Relaxed structures: Sc3Hf2N4

In Sc3Hf2N4, a fraction x of the Hf atoms was replaced by Ti. Every composition used one cell of 18 atoms with 4 of these sites, and the atoms and the lattice relaxed.

Sc3Hf2N4 (C2/m), relaxed in r2SCAN:
{"group": "C2/m", "cell": {"a": 5.54, "b": 3.197, "c": 13.257, "beta": 97.99}, "sites": [["Hf", "4i", 0.1004, 0.5, 0.8006], ["N", "4i", 0.0986, 0, 0.2963], ["N", "4i", 0.1997, 0.5, 0.0995], ["Sc", "2a", 0, 0, 0], ["Sc", "4i", 0.2034, 0, 0.6093]]}

Sc3Hf2N4 (C2/m), relaxed in PBEsol:
{"group": "C2/m", "cell": {"a": 5.502, "b": 3.176, "c": 13.165, "beta": 97.97}, "sites": [["Hf", "4i", 0.1007, 0.5, 0.8007], ["N", "4i", 0.0988, 0, 0.2976], ["N", "4i", 0.1995, 0.5, 0.0992], ["Sc", "2a", 0, 0, 0], ["Sc", "4i", 0.2038, 0, 0.6094]]}

Sc3Hf2N4 (C2/m), relaxed in HSE06:
{"group": "C2/m", "cell": {"a": 5.53, "b": 3.192, "c": 13.236, "beta": 97.97}, "sites": [["Hf", "4i", 0.1005, 0.5, 0.8003], ["N", "4i", 0.0987, 0, 0.2973], ["N", "4i", 0.1993, 0.5, 0.0988], ["Sc", "2a", 0, 0, 0], ["Sc", "4i", 0.204, 0, 0.6101]]}

Sc6Hf3TiN8 (Cm), relaxed in PBEsol:
{"group": "Cm", "cell": {"a": 25.984, "b": 3.155, "c": 5.461, "beta": 94.04}, "sites": [["Hf", "2a", 0.0992, 0, 0.7004], ["Hf", "2a", 0.0994, 0.5, 0.2003], ["Hf", "2a", 0.401, 0, 0.8003], ["N", "2a", 0.0489, 0.5, 0.8505], ["N", "2a", 0.049, 0, 0.3494], ["N", "2a", 0.149, 0.5, 0.5503], ["N", "2a", 0.1491, 0, 0.0502], ["N", "2a", 0.3522, 0.5, 0.9544], ["N", "2a", 0.3532, 0, 0.4459], ["N", "2a", 0.4485, 0, 0.153], ["N", "2a", 0.4493, 0.5, 0.6461], ["Sc", "2a", 0.1961, 0.5, 0.899], ["Sc", "2a", 0.1961, 0, 0.3997], ["Sc", "2a", 0.3064, 0, 0.1044], ["Sc", "2a", 0.3066, 0.5, 0.598], ["Sc", "2a", 0.4979, 0, 0.4968], ["Sc", "2a", 0.4986, 0.5, 0.0024], ["Ti", "2a", 0.3997, 0.5, 0.2991]]}

Sc6Hf3TiN8 (Cm), relaxed in HSE06:
{"group": "Cm", "cell": {"a": 26.111, "b": 3.17, "c": 5.488, "beta": 93.99}, "sites": [["Hf", "2a", 0.0994, 0, 0.7002], ["Hf", "2a", 0.0996, 0.5, 0.1999], ["Hf", "2a", 0.4009, 0, 0.8008], ["N", "2a", 0.0487, 0.5, 0.8505], ["N", "2a", 0.0488, 0, 0.3493], ["N", "2a", 0.1488, 0.5, 0.5496], ["N", "2a", 0.1489, 0, 0.0497], ["N", "2a", 0.3524, 0.5, 0.9547], ["N", "2a", 0.3534, 0, 0.4466], ["N", "2a", 0.4487, 0, 0.1525], ["N", "2a", 0.4495, 0.5, 0.6471], ["Sc", "2a", 0.1958, 0.5, 0.898], ["Sc", "2a", 0.1958, 0, 0.3991], ["Sc", "2a", 0.3067, 0, 0.1052], ["Sc", "2a", 0.3069, 0.5, 0.5983], ["Sc", "2a", 0.4978, 0, 0.4964], ["Sc", "2a", 0.4987, 0.5, 0.0028], ["Ti", "2a", 0.3991, 0.5, 0.2994]]}

Sc3HfTiN4 (C2/m), relaxed in PBEsol:
{"group": "C2/m", "cell": {"a": 25.836, "b": 3.132, "c": 5.415, "beta": 94.04}, "sites": [["Hf", "4i", 0.0988, 0.5, 0.2], ["N", "4i", 0.05, 0, 0.3537], ["N", "4i", 0.0508, 0.5, 0.847], ["N", "4i", 0.147, 0.5, 0.555], ["N", "4i", 0.148, 0, 0.0458], ["Sc", "2a", 0, 0, 0], ["Sc", "2d", 0, 0.5, 0.5], ["Sc", "4i", 0.1942, 0, 0.4029], ["Sc", "4i", 0.1945, 0.5, 0.8964], ["Ti", "4i", 0.0999, 0, 0.7013]]}

Sc3HfTiN4 (C2/m), relaxed in HSE06:
{"group": "C2/m", "cell": {"a": 25.95, "b": 3.146, "c": 5.44, "beta": 94.0}, "sites": [["Hf", "4i", 0.0988, 0.5, 0.1997], ["N", "4i", 0.0499, 0, 0.3528], ["N", "4i", 0.0507, 0.5, 0.8475], ["N", "4i", 0.1467, 0.5, 0.5547], ["N", "4i", 0.1478, 0, 0.0457], ["Sc", "2a", 0, 0, 0], ["Sc", "2d", 0, 0.5, 0.5], ["Sc", "4i", 0.1939, 0, 0.4028], ["Sc", "4i", 0.1942, 0.5, 0.8958], ["Ti", "4i", 0.1005, 0, 0.7014]]}

Sc6HfTi3N8 (Cm), relaxed in PBEsol:
{"group": "Cm", "cell": {"a": 25.632, "b": 3.105, "c": 5.373, "beta": 94.05}, "sites": [["Hf", "2a", 0.0982, 0.5, 0.1998], ["N", "2a", 0.0491, 0, 0.3543], ["N", "2a", 0.0501, 0.5, 0.8456], ["N", "2a", 0.1471, 0.5, 0.5552], ["N", "2a", 0.1481, 0, 0.0454], ["N", "2a", 0.3544, 0.5, 0.9506], ["N", "2a", 0.3545, 0, 0.4506], ["N", "2a", 0.4476, 0.5, 0.6492], ["N", "2a", 0.4478, 0, 0.1482], ["Sc", "2a", 0.1951, 0, 0.4023], ["Sc", "2a", 0.1955, 0.5, 0.8972], ["Sc", "2a", 0.3078, 0.5, 0.6012], ["Sc", "2a", 0.3079, 0, 0.1019], ["Sc", "2a", 0.4975, 0.5, 0.9968], ["Sc", "2a", 0.4981, 0, 0.5014], ["Ti", "2a", 0.0995, 0, 0.7009], ["Ti", "2a", 0.4008, 0, 0.7996], ["Ti", "2a", 0.4009, 0.5, 0.2995]]}

Sc6HfTi3N8 (Cm), relaxed in HSE06:
{"group": "Cm", "cell": {"a": 25.727, "b": 3.118, "c": 5.396, "beta": 94.02}, "sites": [["Hf", "2a", 0.0982, 0.5, 0.1995], ["N", "2a", 0.0489, 0, 0.3534], ["N", "2a", 0.0499, 0.5, 0.846], ["N", "2a", 0.1469, 0.5, 0.5551], ["N", "2a", 0.1479, 0, 0.045], ["N", "2a", 0.3548, 0.5, 0.951], ["N", "2a", 0.3549, 0, 0.4513], ["N", "2a", 0.4477, 0.5, 0.6493], ["N", "2a", 0.4478, 0, 0.1482], ["Sc", "2a", 0.1948, 0, 0.4019], ["Sc", "2a", 0.1953, 0.5, 0.8968], ["Sc", "2a", 0.3081, 0.5, 0.6014], ["Sc", "2a", 0.3081, 0, 0.1025], ["Sc", "2a", 0.4974, 0.5, 0.9965], ["Sc", "2a", 0.4981, 0, 0.5018], ["Ti", "2a", 0.1001, 0, 0.7009], ["Ti", "2a", 0.4004, 0, 0.7998], ["Ti", "2a", 0.4006, 0.5, 0.2996]]}

Sc3Ti2N4 (C2/m), relaxed in r2SCAN:
{"group": "C2/m", "cell": {"a": 5.367, "b": 3.099, "c": 12.903, "beta": 97.94}, "sites": [["N", "4i", 0.0965, 0, 0.2908], ["N", "4i", 0.2008, 0.5, 0.1028], ["Sc", "2a", 0, 0, 0], ["Sc", "4i", 0.2051, 0, 0.6137], ["Ti", "4i", 0.1012, 0.5, 0.8025]]}

Sc3Ti2N4 (C2/m), relaxed in PBEsol:
{"group": "C2/m", "cell": {"a": 5.326, "b": 3.076, "c": 12.81, "beta": 97.89}, "sites": [["N", "4i", 0.0961, 0, 0.2911], ["N", "4i", 0.2007, 0.5, 0.103], ["Sc", "2a", 0, 0, 0], ["Sc", "4i", 0.2058, 0, 0.6136], ["Ti", "4i", 0.1016, 0.5, 0.8026]]}
